Relaxed point defects in MgZnSe2 (Pmc21)

Each is one defect in a periodic cell, named by the atoms that it adds and removes. Nearby atoms may have rearranged, and its site needn't be the most stable one. Unless it was free, the lattice is the bulk crystal's, which may come from another functional.

Li in place of one Mg atom (LiMg11Se24Zn12, charge +1), relaxed in r2SCAN:
48
Lattice="0 7.1345 -6.7084 0 7.1345 6.7084 12.2989 0 0" pbc="T T T"
Se 0.652 6.554 -5.818
Mg 4.162 5.917 -3.361
Zn 6.114 9.537 -3.359
Zn 10.19 9.55 -3.415
Mg 8.222 5.916 -3.322
Mg 0.066 6.028 -3.287
Zn 1.975 9.337 -3.187
Se 8.166 8.382 -2.607
Se 2.088 4.682 -2.485
Se 6.177 4.662 -2.464
Se 10.313 4.717 -2.517
Se 4.11 8.338 -2.503
Se 12.17 8.401 -2.412
Li 12.005 1.471 -0.324
Zn 2.034 5.251 -0.183
Zn 9.753 11.645 -0.227
Mg 4.113 1.07 -0.058
Mg 8.134 1.302 0.006
Zn 6.139 4.721 -0.028
Zn 10.211 4.696 -0.049
Mg 8.185 8.292 -0.048
Zn 6.279 11.803 -0.034
Zn 2.286 11.956 -0.035
Mg 4.1 8.409 0.064
Mg 12.278 8.394 0.139
Se 8.185 5.877 0.742
Se 4.097 5.911 0.81
Se 12.268 5.879 0.805
Se 4.328 12.961 0.786
Se 8.213 13.102 0.804
Se 6.014 2.462 0.89
Se 10.183 2.476 0.881
Se 6.197 9.556 0.897
Se 10.188 9.61 0.892
Se 2.038 9.701 0.895
Se 1.802 1.565 1.048
Mg 8.191 5.964 3.3
Mg 0.058 5.927 3.388
Mg 4.097 5.882 3.393
Zn 2.022 9.488 3.352
Zn 6.163 9.521 3.356
Zn 10.22 9.558 3.365
Se 12.271 8.377 3.99
Se 4.084 8.358 4.103
Se 8.195 8.385 4.147
Se 2.059 4.591 4.217
Se 6.189 4.682 4.223
Se 10.248 4.715 4.183

Li in place of one Mg atom (LiMg23Se48Zn24, charge -1), relaxed in r2SCAN:
96
Lattice="12.2989 -7.1345 0 12.2989 7.1345 0 0 -7.1345 13.4168" pbc="T T T"
Zn 10.252 -2.464 0.026
Zn 14.346 -2.464 0.025
Zn 6.143 -2.405 0.008
Zn 18.455 -2.405 0.008
Mg 4.048 1.229 0.012
Mg 8.194 1.205 -0.001
Mg 12.299 1.204 0.002
Mg 16.404 1.205 -0.001
Mg 20.55 1.229 0.013
Zn 10.3 4.746 0.026
Zn 14.297 4.746 0.026
Se 4.091 -1.247 0.77
Se 8.198 -1.248 0.771
Se 12.299 -1.248 0.773
Se 16.4 -1.248 0.771
Se 20.507 -1.247 0.77
Se 12.299 5.919 0.763
Se 10.298 -4.721 0.879
Se 14.3 -4.721 0.879
Se 6.141 2.432 0.884
Se 10.245 2.43 0.89
Se 14.353 2.43 0.89
Se 18.457 2.432 0.884
Mg 12.299 -8.337 3.301
Zn 6.153 -4.739 3.346
Zn 10.258 -4.733 3.296
Zn 14.341 -4.733 3.295
Zn 18.445 -4.739 3.345
Mg 4.096 -1.213 3.338
Mg 8.203 -1.221 3.341
Mg 12.299 -1.219 3.342
Mg 16.396 -1.222 3.341
Mg 20.503 -1.213 3.339
Zn 10.253 2.402 3.351
Zn 14.346 2.402 3.351
Se 8.202 -5.894 4.126
Se 12.299 -5.892 4.134
Se 16.396 -5.894 4.126
Se 8.199 1.236 4.125
Se 12.299 1.237 4.136
Se 16.399 1.236 4.125
Se 2.046 -2.439 4.238
Se 6.147 -2.446 4.241
Se 10.249 -2.446 4.244
Se 14.35 -2.446 4.244
Se 18.451 -2.446 4.241
Se 22.553 -2.44 4.238
Mg 4.099 -5.926 6.699
Mg 8.202 -5.926 6.696
Mg 12.299 -5.93 6.695
Mg 16.397 -5.926 6.695
Mg 20.5 -5.926 6.699
Zn 2.05 -2.41 6.701
Zn 6.151 -2.406 6.707
Zn 10.253 -2.408 6.704
Zn 14.346 -2.409 6.704
Zn 18.447 -2.407 6.707
Zn 22.548 -2.41 6.701
Mg 12.299 1.208 6.718
Se 8.199 -8.381 7.484
Se 12.299 -8.384 7.493
Se 16.399 -8.38 7.484
Se 12.299 -1.252 7.488
Se 8.201 -1.247 7.488
Se 16.397 -1.247 7.488
Se 2.056 -4.695 7.591
Se 6.152 -4.698 7.598
Se 10.249 -4.7 7.601
Se 14.35 -4.7 7.601
Se 18.447 -4.698 7.598
Se 22.543 -4.695 7.592
Mg 8.206 -8.359 10.065
Mg 12.3 -8.363 10.074
Mg 16.393 -8.359 10.064
Zn 2.004 -4.758 10.075
Zn 22.598 -4.758 10.076
Zn 6.141 -4.741 10.071
Zn 10.249 -4.726 10.07
Zn 14.351 -4.726 10.069
Zn 18.458 -4.741 10.071
Mg 8.209 -1.211 10.071
Mg 12.3 -1.179 10.078
Mg 16.39 -1.211 10.071
Se 4.093 -5.891 10.841
Se 8.199 -5.898 10.837
Se 12.3 -5.896 10.839
Se 16.401 -5.898 10.837
Se 20.507 -5.89 10.841
Se 12.301 1.237 10.857
Se 10.247 -9.587 10.961
Se 14.352 -9.586 10.96
Se 6.154 -2.445 10.953
Se 10.255 -2.444 10.96
Se 14.345 -2.444 10.96
Se 18.445 -2.445 10.953
Li 12.3 -13.07 13.394
